Relaxed structures: amorphous SiO2/HfO2 with an oxide layer of 75% Nb and 25% Ra

Each slab has the added oxide between SiO2 below and HfO2 above. Learned potentials melted, quenched and relaxed it. DFT then relaxed only its middle, for up to 12 steps.

A slab (Hf24Nb6O113Ra2Si24), relaxed in r2SCAN:
169
Lattice="10.5 0 0 0 10.5 0 0 0 30" pbc="T T F"
O 7.592 0.254 5.325
O 5.003 0.852 5.316
O 8.409 8.034 5.33
O 2.281 0.068 5.602
O 10.147 10.115 5.551
O 7.334 5.437 5.702
O 4.732 4.597 5.765
O 6.743 2.852 5.871
Si 8.635 9.6 5.853
Si 6.46 1.243 5.985
O 2.041 4.934 6.039
Si 3.574 0.929 6.114
O 3.147 2.494 6.069
O 9.927 5.965 6.135
Si 8.407 6.592 6.161
Si 6.264 4.363 6.32
Si 3.355 4.049 6.453
Si 0.918 10.482 6.5
Si 0.693 5.272 6.906
O 0.814 1.424 7.222
O 8.428 9.501 7.462
O 3.861 0.274 7.589
O 6.341 0.931 7.578
O 0.218 3.897 7.571
O 7.872 6.981 7.653
O 0.94 9.397 7.704
O 5.873 8.886 7.769
O 6.105 4.55 7.952
O 3.555 4.084 8.079
O 1.153 6.205 8.134
Si 7.405 8.448 8.158
Si 5.293 10.36 8.23
Si 0.314 2.493 8.312
O 9.287 2.164 8.705
Si 4.897 4.13 8.993
Si 0.637 9.493 9.28
Si 0.631 6.555 9.635
O 1.272 2.452 9.666
O 0.077 8.057 9.673
O 9.996 0 9.839
O 5.134 0.124 9.795
O 5.383 2.769 9.768
O 7.49 8.532 9.755
O 2.094 9.79 9.937
Si 8.998 1.26 10.013
O 7.433 0.998 10.073
O 4.585 5.209 10.124
O 9.845 5.731 10.185
Si 5.923 1.403 10.43
O 1.8 6.397 10.73
Si 7.183 8.025 11.25
Si 1.674 2.337 11.258
O 6.353 6.654 11.255
O 9.274 2.026 11.41
Si 4.968 5.902 11.526
Si 2.32 9.968 11.534
Si 9.128 5.986 11.646
O 3.218 2.714 11.664
O 8.163 4.642 11.723
O 3.968 7.125 11.846
O 1.514 0.833 11.874
O 8.587 7.494 11.879
O 3.841 10.036 12.011
O 5.725 1.259 12.053
O 0.848 3.404 12.126
Si 2.367 7.123 12.07
O 6.45 9.19 12.079
O 1.732 8.626 12.215
Nb 9.504 3.53 12.546
Si 5.324 10.231 12.598
O 4.983 4.765 12.703
O 10.087 5.556 12.88
Nb 3.931 3.274 13.351
O 2.116 6.396 13.445
O 8.951 2.932 14.155
O 5.242 10.087 14.189
O 2.629 3.933 14.252
O 4.36 1.934 14.661
Hf 0.806 6.434 14.884
O 0.437 0.995 15.19
O 0.352 8.368 15.219
Si 4.48 0.429 15.366
O 10.058 5.048 15.525
O 2.983 10.336 15.686
Nb 1.056 10.045 15.914
Nb 8.694 3.568 16.014
O 7.268 4.735 16.249
O 7.773 1.946 16.444
O 1.95 6.402 16.507
O 5.36 0.429 16.686
O 4.787 6.124 16.917
Ra 1.867 3.344 17.018
O 9.747 3.393 17.462
Nb 6.478 5.848 17.643
O 0.362 10.13 17.623
O 7.24 7.411 17.656
Hf 6.898 0.904 17.857
Hf 3.214 6.848 18.047
Ra 9.892 7.204 18.007
O 7.987 9.909 18.678
O 4.415 8.433 18.752
O 1.847 7.92 19.036
O 5.862 2.062 19.128
O 0.512 5.112 19.137
O 8.141 5.094 19.068
O 3.127 5.164 19.113
O 8.399 1.877 19.24
O 0.475 2.019 19.183
O 3.129 2.269 19.153
O 5.657 5.307 19.324
Hf 9.852 0.286 19.398
Hf 9.719 3.661 19.573
Hf 4.535 3.595 19.761
O 9.877 8.826 20.058
Nb 4.671 8.794 20.528
Hf 1.888 1.929 20.699
O 6.182 7.506 20.718
Hf 7.823 8.838 20.721
O 6.125 10.159 20.676
O 0.879 0.163 20.812
Hf 1.747 5.306 20.772
Hf 7.135 5.459 20.826
Hf 7.123 1.881 20.856
Hf 1.392 8.619 20.877
O 0.701 3.571 21.121
O 3.428 10.174 21.144
O 5.974 3.575 21.191
O 8.474 3.574 21.239
O 3.436 7.35 21.212
O 8.589 0.244 21.266
O 3.268 3.626 21.305
O 8.494 6.942 21.279
O 0.746 6.863 21.37
O 2.166 1.809 22.904
O 7.415 1.812 22.915
O 2.163 5.313 22.908
O 7.411 5.314 22.921
O 2.162 8.804 22.904
O 7.409 8.807 22.917
O 4.695 1.808 23.105
O 9.942 1.81 23.109
O 4.694 5.308 23.102
O 9.94 5.31 23.109
O 4.691 8.806 23.11
O 9.938 8.805 23.113
Hf 3.581 0.056 23.387
Hf 8.83 0.057 23.399
Hf 3.579 3.557 23.387
Hf 8.827 3.558 23.402
Hf 3.576 7.056 23.39
Hf 8.824 7.058 23.403
Hf 0.92 1.806 24.492
Hf 6.165 1.806 24.499
Hf 0.914 5.306 24.495
Hf 6.159 5.307 24.502
Hf 0.918 8.804 24.494
Hf 6.163 8.806 24.502
O 2.213 0.054 24.858
O 5.018 0.058 24.921
O 7.46 0.059 24.87
O 10.273 0.058 24.921
O 2.213 3.553 24.861
O 5.016 3.56 24.918
O 7.459 3.554 24.876
O 10.272 3.56 24.923
O 2.213 7.059 24.868
O 5.016 7.054 24.921
O 7.459 7.062 24.881
O 10.271 7.054 24.925

A slab (Hf24Nb6O113Ra2Si24), relaxed in r2SCAN:
169
Lattice="10.5 0 0 0 10.5 0 0 0 30" pbc="T T F"
O 1.678 7.81 5.215
O 2.26 10.498 5.448
O 1.025 2.388 5.658
O 1.518 5.007 5.713
O 9.948 6.637 5.68
O 4.038 8.484 5.867
O 7.526 5.428 5.986
Si 1.042 6.544 5.997
Si 2.509 8.99 5.973
Si 2.102 1.363 6.323
O 3.497 2.172 6.313
O 5.216 6.1 6.348
O 5.747 3.474 6.388
Si 0.705 3.779 6.433
O 9.637 4.157 6.406
O 5.687 0.768 6.473
Si 9.001 5.64 6.535
Si 6.244 4.941 6.834
Si 4.978 2.168 6.928
Si 4.938 7.596 6.876
O 6.199 8.6 7.148
O 2.074 9.091 7.526
O 1.365 6.654 7.596
Si 6.011 10.142 7.614
O 1.629 1.094 7.872
O 0.963 3.523 8.035
O 8.922 6.267 8.027
O 4.189 7.248 8.244
O 7.383 0.137 8.282
O 9.574 1.588 8.331
O 6.573 4.87 8.441
Si 1.471 7.997 8.521
O 4.911 2.234 8.571
O 4.709 10.22 8.64
Si 0.591 2.062 8.675
O 10.448 8.305 8.948
Si 8.236 1.189 9.15
Si 9.502 7.051 9.3
O 7.449 2.571 9.363
Si 4.603 0.995 9.609
Si 7.032 4.059 9.773
Si 3.854 7.28 9.834
O 2.346 7.858 9.862
O 10.427 5.991 10.15
O 8.333 7.668 10.25
O 0.689 2.114 10.277
O 3.884 5.764 10.327
O 8.61 0.453 10.521
O 3.272 0.937 10.546
O 8.313 4.652 10.544
O 5.811 0.878 10.689
O 5.873 4.138 10.883
O 4.762 8.105 10.894
O 3.404 3.374 10.953
Si 4.387 4.591 11.284
Si 9.609 5.215 11.312
Si 3.24 2.021 11.779
Si 0.399 2.424 11.829
Si 8.358 7.771 11.88
O 10.394 3.969 12.012
Si 8.686 0.336 12.122
Si 5.749 0.737 12.303
O 9.163 6.413 12.335
O 6.855 7.685 12.444
Si 5.319 8.216 12.419
O 8.931 9.23 12.397
O 9.885 1.368 12.518
O 1.836 2.181 12.583
O 7.296 0.922 12.792
O 4.529 1.738 12.759
O 5.308 9.782 12.82
O 4.277 4.863 12.85
O 4.557 7.451 13.612
O 6.349 5.48 14.543
Nb 4.484 5.73 14.585
O 2.432 5.746 14.673
O 1.83 0.528 14.939
O 9.238 0.078 15.025
O 8.881 6.591 14.959
O 1.258 8.259 15.004
O 9.366 3.559 15.275
Nb 8.123 5.048 15.35
Ra 1.724 3.131 15.546
Nb 0.515 10.01 15.54
O 4.324 3.974 15.595
O 6.955 2.915 15.807
Ra 7.228 8.535 16.048
Nb 1.986 6.911 16.074
Hf 8.761 1.778 16.214
O 4.051 6.58 16.378
O 4.366 1.405 16.731
O 0.654 5.841 16.715
O 0.151 1.377 16.81
Nb 5.373 2.926 16.753
O 7.426 0.487 16.992
O 7.482 5.532 16.995
O 0.534 9.394 17.299
O 8.629 2.312 18.232
O 5.268 4.32 18.217
O 2.329 7.226 18.166
O 9.251 7.369 18.435
O 2.385 1.942 18.456
Hf 0.796 0.562 18.582
O 5.896 1.991 18.583
O 2.324 4.716 18.556
Hf 4.049 6.02 18.643
O 5.91 7.031 18.572
O 2.574 9.944 18.564
O 5.836 9.922 18.624
O 9.398 4.799 18.724
Hf 4.095 0.754 18.821
Hf 0.575 5.953 18.814
Nb 7.493 0.723 18.946
Hf 7.748 6.083 18.93
O 9.241 10.338 18.87
O 0.414 2.172 19.949
Hf 2.252 3.306 20.014
Hf 9.243 3.27 20.017
Hf 2.35 8.59 20.035
Hf 9.377 8.662 20.041
Hf 5.716 3.367 20.112
Hf 5.81 8.509 20.09
O 0.621 7.438 20.196
O 4.003 7.396 20.155
O 4.048 2.17 20.313
O 7.535 2.092 20.423
O 7.415 4.687 20.418
O 7.64 7.504 20.397
O 0.679 9.94 20.45
O 0.638 4.674 20.524
O 4.128 4.753 20.472
O 4.107 9.927 20.538
O 7.475 9.957 20.52
O 2.316 3.547 22.177
O 5.819 3.547 22.178
O 9.319 3.549 22.18
O 2.318 8.797 22.165
O 5.816 8.8 22.166
O 9.319 8.802 22.164
O 2.317 0.823 22.36
O 5.818 0.824 22.364
O 9.318 0.828 22.362
O 2.318 6.071 22.371
O 5.819 6.072 22.37
O 9.319 6.074 22.36
Hf 0.567 10.209 22.648
Hf 4.066 10.207 22.646
Hf 7.568 10.21 22.647
Hf 0.567 4.957 22.66
Hf 4.068 4.957 22.662
Hf 7.569 4.956 22.662
Hf 9.319 7.544 23.747
Hf 2.318 2.289 23.756
Hf 5.818 2.289 23.758
Hf 9.318 2.29 23.76
Hf 2.318 7.546 23.753
Hf 5.819 7.546 23.752
O 0.569 3.583 24.133
O 4.066 3.583 24.131
O 7.567 3.582 24.134
O 0.567 8.835 24.118
O 4.066 8.836 24.119
O 7.564 8.835 24.116
O 0.568 1.14 24.178
O 4.066 1.141 24.176
O 7.568 1.14 24.18
O 0.563 6.395 24.182
O 4.068 6.396 24.185
O 7.572 6.397 24.182

A slab (Hf24Nb6O113Ra2Si24), relaxed in r2SCAN:
169
Lattice="10.5 0 0 0 10.5 0 0 0 30" pbc="T T F"
O 0.426 2.668 5.328
O 3.056 2.138 5.45
O 5.72 2.302 5.393
O 8.345 2.953 5.48
O 6.562 4.777 5.958
Si 6.883 3.196 6.088
Si 4.426 1.811 6.241
Si 9.728 3.36 6.188
Si 1.737 2.535 6.284
O 10.031 4.957 6.314
O 4.343 6.039 6.283
O 3.531 8.483 6.361
O 1.696 6.511 6.462
O 4.562 0.267 6.617
Si 3.181 6.99 6.863
Si 5.746 5.693 7.007
O 1.871 3.975 7.052
Si 0.891 5.282 7.154
O 1.403 1.349 7.36
O 6.633 6.939 7.495
Si 4.098 9.515 7.484
O 4.299 2.592 7.664
O 6.863 2.815 7.683
O 9.836 2.84 7.743
O 9.449 0.381 8.217
Si 0.095 1.511 8.315
O 5.412 4.876 8.369
O 5.341 8.984 8.373
Si 5.512 3.273 8.483
O 3.284 7.019 8.498
O 7.892 8.933 8.545
O 2.936 9.624 8.636
O 0.522 5.616 8.692
Si 6.588 8.017 8.7
Si 8.663 10.069 9.39
Si 2.839 8.244 9.484
O 0.401 1.798 9.894
O 5.3 2.679 9.943
O 1.368 7.769 9.919
O 7.458 0.414 10.116
Si 1.009 6.198 10.13
O 6.349 7.388 10.141
O 9.742 9.614 10.538
O 9.687 4.046 10.679
O 2.352 5.401 10.72
O 3.707 8.546 10.811
Si 10.211 2.592 11.141
O 10.278 6.346 11.178
Si 4.705 2.057 11.304
O 7.607 5.508 11.318
O 3.765 0.722 11.354
Si 6.363 6.542 11.512
Si 7.492 1.026 11.629
O 8.768 2.003 11.609
Si 9.168 5.248 11.627
O 4.931 5.725 11.643
Si 3.509 4.971 11.802
Si 3.251 9.721 11.846
O 3.772 3.288 11.9
O 1.629 9.572 11.939
Si 10.484 9.495 11.999
O 6.097 1.774 12.098
O 0.843 2.869 12.279
O 6.709 7.526 12.743
O 7.662 10.347 12.68
O 10.198 0.353 12.867
O 9.708 8.392 12.908
O 9.241 5.044 13.246
O 4.033 9.319 13.188
O 2.819 5.046 13.269
Hf 7.903 8.746 13.743
Nb 2.051 3.325 13.797
O 9.039 2.623 14.242
O 1.466 1.329 14.284
Nb 10.028 1.047 14.591
Si 9.552 4.16 14.554
Si 4.629 9.435 14.678
O 0.682 4.154 14.782
O 6.272 5.575 14.796
O 6.152 10.013 14.755
O 3.192 2.861 15.153
O 9.184 9.959 15.343
O 3.697 0.039 15.389
O 4.625 8.007 15.474
O 7.436 8.112 15.682
Ra 5.889 3.152 15.855
O 8.874 4.555 15.948
Nb 6.042 6.753 16.061
Nb 2.221 0.85 16.201
O 0.278 1.807 16.26
O 1.329 9.714 16.344
O 7.98 1.432 16.621
Hf 7.037 10.117 16.695
O 10.233 6.991 17.003
O 5.489 0.908 17.17
Hf 10.134 8.975 17.22
O 5.048 5.635 17.309
O 7.352 6.368 17.584
Hf 9.116 5.516 17.739
O 3.034 1.282 17.765
Hf 9.41 2.058 17.798
Ra 2.438 6.076 17.806
O 8.362 9.392 18.082
O 10.468 0.442 18.235
O 10.338 3.808 18.229
O 5.948 9.249 18.245
O 7.458 3.913 18.642
Nb 4.728 0.32 18.78
O 3.349 3.833 18.847
O 3.42 9.451 18.801
O 0.246 8.688 19.122
Hf 6.054 5.755 19.219
O 6.656 0.991 19.649
O 10.066 5.848 19.618
O 4.45 6.817 19.653
O 9.254 1.978 19.925
Hf 7.16 9.136 19.944
O 7.233 7.186 19.997
Hf 0.169 0.225 20.169
O 4.199 1.499 20.235
O 1.353 2.029 20.202
Hf 7.164 2.858 20.349
Nb 3.058 2.967 20.347
Hf 10.44 3.752 20.31
Hf 3.508 8.351 20.449
O 1.945 7.045 20.499
Hf 0.125 7.465 20.622
O 5.607 4.238 20.654
O 5.266 9.483 20.807
O 8.978 9.682 20.868
O 8.654 4.225 21.023
O 1.755 4.416 20.968
O 1.734 9.724 20.972
O 3.535 3.133 22.549
O 0.032 8.385 22.542
O 3.533 8.385 22.543
O 7.037 8.38 22.544
O 0.032 3.133 22.552
O 7.042 3.131 22.553
O 0.032 0.411 22.736
O 3.536 0.411 22.738
O 7.035 0.408 22.734
O 0.03 5.659 22.744
O 3.532 5.658 22.746
O 7.035 5.657 22.745
Hf 1.78 4.544 23.035
Hf 5.283 4.546 23.036
Hf 8.782 4.54 23.039
Hf 1.782 9.797 23.023
Hf 5.284 9.794 23.026
Hf 8.783 9.791 23.022
Hf 0.032 1.876 24.132
Hf 3.535 1.88 24.131
Hf 7.036 1.873 24.132
Hf 0.031 7.132 24.128
Hf 3.53 7.133 24.129
Hf 7.033 7.13 24.131
O 1.785 3.171 24.506
O 5.282 3.172 24.506
O 8.784 3.168 24.514
O 1.78 8.425 24.495
O 5.279 8.426 24.501
O 8.783 8.423 24.5
O 1.783 0.73 24.551
O 5.287 0.729 24.554
O 8.781 0.725 24.552
O 1.78 5.983 24.559
O 5.282 5.986 24.558
O 8.78 5.981 24.562

A slab (Hf24Nb6O113Ra2Si24), relaxed in r2SCAN:
169
Lattice="10.5 0 0 0 10.5 0 0 0 30" pbc="T T F"
O 8.34 2.939 5.266
O 9.342 5.638 5.505
O 2.795 9.296 5.696
O 0.24 7.899 5.829
O 4.373 0.968 5.854
O 0.444 3.66 5.864
Si 9.357 4.074 5.952
O 2.63 5.498 5.97
O 7.881 7.636 6.226
O 5.598 9.187 6.276
O 5.832 3.13 6.394
Si 9.432 7.019 6.373
Si 4.148 9.952 6.401
O 2.979 3.093 6.471
Si 1.805 4.212 6.596
O 5.072 6.774 6.563
Si 1.552 8.604 6.569
Si 4.413 2.364 6.702
Si 7.42 2.819 6.674
Si 6.339 7.835 6.84
Si 3.541 6.37 7.018
O 8.438 3.956 7.35
O 2.469 7.542 7.433
O 0.802 9.751 7.432
O 7.462 1.465 7.607
O 9.897 6.681 7.913
O 3.784 10.035 7.994
O 1.189 4.68 8.052
O 4.423 2.023 8.29
O 3.766 5.393 8.293
O 6.7 7.83 8.418
Si 0.62 0.262 8.671
O 9.77 1.144 8.658
O 1.883 1.278 8.672
Si 3.447 0.871 8.855
Si 0.252 5.694 8.913
Si 8.202 1.289 9.062
O 7.401 5.496 9.282
Si 6.715 6.894 9.714
O 8.027 2.715 9.759
O 1.011 6.842 9.773
O 7.704 10.461 9.79
O 9.792 4.773 9.862
Si 8.238 4.316 10.021
Si 4.103 5.386 9.96
O 5.205 6.567 10.187
O 0.522 10.047 10.161
O 3.948 0.506 10.328
O 4.456 4.05 10.803
O 7.548 7.823 10.757
O 2.875 5.772 11.021
Si 7.599 9.426 11.056
Si 1.69 6.866 11.236
O 7.465 4.264 11.446
Si 4.938 0.389 11.604
O 5.783 1.786 11.629
Si 10.433 10.416 11.647
O 6.136 9.771 11.663
O 2.467 8.166 11.8
O 10.15 1.493 11.858
O 8.99 9.648 11.898
Si 6.75 2.978 12.159
O 0.511 6.41 12.242
O 9.889 3.936 12.65
O 3.842 10.328 12.681
Nb 3.677 4.09 12.792
O 1.061 10.048 12.754
Si 2.539 9.377 12.897
O 7.917 2.225 12.995
O 3.43 2.428 13.133
Si 9.541 2.408 13.076
O 5.818 3.838 13.181
O 1.844 4.484 13.232
Si 0.365 5.098 13.195
O 10.056 1.999 14.541
O 4.049 4.888 14.545
O 2.718 8.939 14.459
O 10.277 5.591 14.612
O 5.696 9.029 14.724
Nb 6.271 3.806 15.13
O 5.339 2.452 15.654
O 8.018 3.498 15.656
Nb 4.24 9.025 15.686
O 7.743 0.781 16.043
O 2.143 5.976 15.991
Ra 2.425 1.939 16.081
O 5.936 5.387 16.116
Ra 7.956 8.696 16.141
Nb 9.057 1.89 16.348
Nb 0.382 5.602 16.434
Nb 3.995 5.565 16.45
O 4.283 0.009 16.748
O 4.537 7.484 16.785
O 10.355 0.573 16.867
O 10.466 3.793 16.865
O 9.986 7.131 16.925
O 3.898 3.925 17.214
O 8.823 2.164 18.426
O 0.878 5.576 18.517
O 3.462 5.971 18.501
O 6.192 9.036 18.526
O 6.114 2.007 18.645
O 3.589 1.911 18.746
O 0.897 9.013 18.716
O 8.893 9.043 18.672
O 0.863 2.057 18.788
O 5.934 5.491 18.807
O 8.881 5.519 18.83
Hf 10.308 0.231 18.939
O 3.665 9.044 18.86
Hf 4.906 0.259 18.962
Hf 4.982 3.631 19.031
Hf 10.223 3.808 19.041
Hf 4.939 7.38 19.046
Hf 10.167 7.332 19.056
Hf 7.566 2.007 20.163
Hf 7.463 5.521 20.232
Hf 2.327 5.607 20.18
Hf 7.542 9.066 20.193
Hf 2.278 2.031 20.262
Hf 2.28 9.037 20.27
O 6.409 0.268 20.414
O 1.208 3.893 20.435
O 6.437 7.34 20.448
O 1.192 0.275 20.482
O 6.46 3.713 20.49
O 1.16 7.243 20.478
O 8.967 0.36 20.567
O 3.719 3.852 20.592
O 3.721 0.301 20.698
O 8.973 3.659 20.653
O 3.722 7.246 20.712
O 8.938 7.35 20.68
O 2.564 2.044 22.345
O 7.816 2.044 22.335
O 2.566 5.543 22.346
O 7.817 5.544 22.335
O 2.564 9.046 22.346
O 7.815 9.045 22.336
O 5.09 2.04 22.541
O 10.343 2.041 22.536
O 5.091 5.539 22.539
O 10.344 5.541 22.534
O 5.09 9.04 22.541
O 10.342 9.039 22.537
Hf 3.977 0.29 22.833
Hf 9.229 0.29 22.821
Hf 3.977 3.789 22.832
Hf 9.229 3.79 22.82
Hf 3.978 7.289 22.831
Hf 9.23 7.29 22.82
Hf 1.312 2.039 23.928
Hf 6.566 2.039 23.922
Hf 1.312 5.539 23.928
Hf 6.566 5.539 23.922
Hf 1.312 9.039 23.928
Hf 6.566 9.038 23.923
O 0.166 0.29 24.348
O 2.607 0.293 24.305
O 7.859 0.292 24.293
O 0.165 3.791 24.35
O 2.606 3.79 24.304
O 7.859 3.792 24.291
O 2.607 7.292 24.302
O 7.858 7.291 24.29
O 5.42 0.289 24.354
O 5.419 3.789 24.353
O 0.165 7.288 24.35
O 5.419 7.289 24.353

A slab (Hf24Nb6O113Ra2Si24), relaxed in r2SCAN:
169
Lattice="10.5 0 0 0 10.5 0 0 0 30" pbc="T T F"
O 6.88 1.986 5.333
O 9.453 3.037 5.323
O 0.9 5.006 5.427
O 8.8 5.603 5.548
O 7.811 8.13 5.569
O 8.746 0.333 5.706
O 3.539 5.602 5.725
O 6.226 5.941 5.827
Si 8.409 1.913 5.909
Si 9.922 4.499 5.943
O 1.839 7.519 5.937
O 4.389 0.881 5.986
O 4.967 3.49 6.032
Si 2.026 5.938 6.19
Si 7.684 6.596 6.17
O 2.057 10.131 6.238
Si 5.539 1.998 6.256
Si 4.941 5.082 6.343
O 10.185 8.838 6.256
Si 8.664 9.329 6.317
Si 1.22 8.806 6.68
Si 3.386 0.126 7.027
O 8.416 2.32 7.48
O 10.035 4.465 7.572
O 3.985 9.291 7.713
O 5.978 1.661 7.802
O 1.813 5.718 7.791
O 7.998 6.759 7.784
O 8.048 9.364 7.837
O 4.933 5.23 7.947
O 3.024 1.074 8.271
O 1.264 8.725 8.302
O 1.68 3.224 8.369
Si 0.859 4.606 8.486
O 5.887 7.891 8.495
Si 7.259 2.281 8.596
Si 7.469 8.053 8.636
Si 4.512 8.521 9.014
Si 2.886 2.403 9.13
O 6.804 3.727 9.206
O 4.252 3.201 9.268
Si 5.317 4.398 9.262
O 3.549 7.3 9.497
Si 0.878 9.516 9.704
O 7.66 1.237 9.761
O 0.163 0.549 9.926
O 0.24 5.135 9.865
O 7.936 7.771 10.142
O 4.99 9.433 10.347
O 5.068 5.396 10.519
O 10.448 8.459 10.485
O 2.273 9.713 10.503
O 2.685 1.844 10.63
Si 3.653 6.203 10.702
O 2.558 4.982 10.821
Si 1.006 4.633 11.186
Si 9.018 8.313 11.201
Si 7.841 0.715 11.28
Si 0.076 1.529 11.314
O 0.566 3.08 11.292
Si 2.501 0.493 11.487
O 8.434 9.748 11.598
O 6.349 0.66 11.916
O 9.051 1.639 11.866
Si 5.191 10.002 11.879
O 3.469 7.099 12.03
O 1.117 0.751 12.322
O 3.792 0.191 12.377
O 0.572 5.495 12.45
O 9.204 7.38 12.508
O 5.461 8.885 13.033
O 8.546 4.829 13.117
Si 9.706 5.98 13.155
Nb 4.091 7.601 13.746
O 4.948 6.078 14.075
O 9.961 5.97 14.75
O 7.932 2.469 14.755
O 2.572 7.738 14.788
Nb 8.502 4.317 14.985
O 5.733 0.53 15.093
O 4.041 2.752 15.184
O 7.268 7.427 15.227
O 8.444 10.254 15.25
O 6.576 4.425 15.295
Nb 5.737 2.381 15.46
O 10.19 3.304 15.588
Hf 6.655 9.337 15.677
O 4.876 8.111 15.836
Nb 9.201 1.364 15.949
Nb 5.95 6.221 15.938
Ra 10.258 8.425 16.096
O 0.367 0.694 16.156
O 4.185 5.806 16.646
O 8.806 5.089 16.752
O 1.507 6.258 16.781
Nb 3.078 7.319 16.866
Hf 0.195 4.754 16.95
O 2.297 9.152 17.247
O 5.779 2.266 17.26
Ra 2.596 1.507 17.363
O 8.398 1.735 17.524
O 7.188 9.232 17.515
O 6.668 5.958 17.567
O 0.38 3.9 18.656
O 3.347 7.415 18.743
O 0.395 7.576 18.916
O 0.688 0.12 19.076
O 5.54 0.341 19.11
Hf 6.825 2.08 19.081
O 5.572 3.848 19.195
Hf 1.771 8.944 19.244
Hf 6.911 5.393 19.489
O 6.083 7.382 19.517
Hf 6.964 9.285 19.518
O 8.079 3.527 19.78
O 8.048 0.648 19.913
O 8.759 5.861 20.032
O 3.324 2.082 20.223
O 8.692 8.814 20.39
Hf 9.961 3.942 20.476
O 3.318 9.214 20.549
Hf 9.895 0.231 20.599
O 3.4 5.55 20.622
Hf 4.415 7.276 20.628
Hf 4.308 3.81 20.737
Hf 9.989 7.27 20.662
Hf 4.422 0.459 20.762
O 0.115 2.104 21.065
O 5.799 2.073 21.143
O 0.518 5.537 21.192
O 5.852 5.529 21.209
O 0.643 9.053 21.159
O 5.785 9.239 21.213
O 4.6 0.34 22.805
O 9.849 0.337 22.802
O 4.599 3.837 22.806
O 9.848 3.832 22.798
O 4.599 7.337 22.805
O 9.847 7.336 22.798
O 1.88 0.336 22.997
O 7.129 0.342 23
O 1.879 3.839 22.993
O 7.128 3.839 22.999
O 1.878 7.337 22.998
O 7.128 7.34 23.005
Hf 0.764 2.087 23.279
Hf 6.014 2.09 23.289
Hf 0.766 5.585 23.28
Hf 6.016 5.589 23.29
Hf 0.766 9.087 23.281
Hf 6.017 9.091 23.288
Hf 3.352 0.337 24.388
Hf 8.603 0.339 24.388
Hf 3.35 3.837 24.389
Hf 8.604 3.837 24.387
Hf 3.352 7.336 24.39
Hf 8.606 7.337 24.389
O 2.207 2.089 24.805
O 4.649 2.087 24.765
O 7.458 2.09 24.813
O 9.902 2.088 24.758
O 2.207 5.587 24.81
O 4.65 5.588 24.764
O 7.46 5.588 24.816
O 9.902 5.585 24.755
O 2.208 9.088 24.811
O 4.65 9.086 24.761
O 7.46 9.093 24.815
O 9.902 9.082 24.757
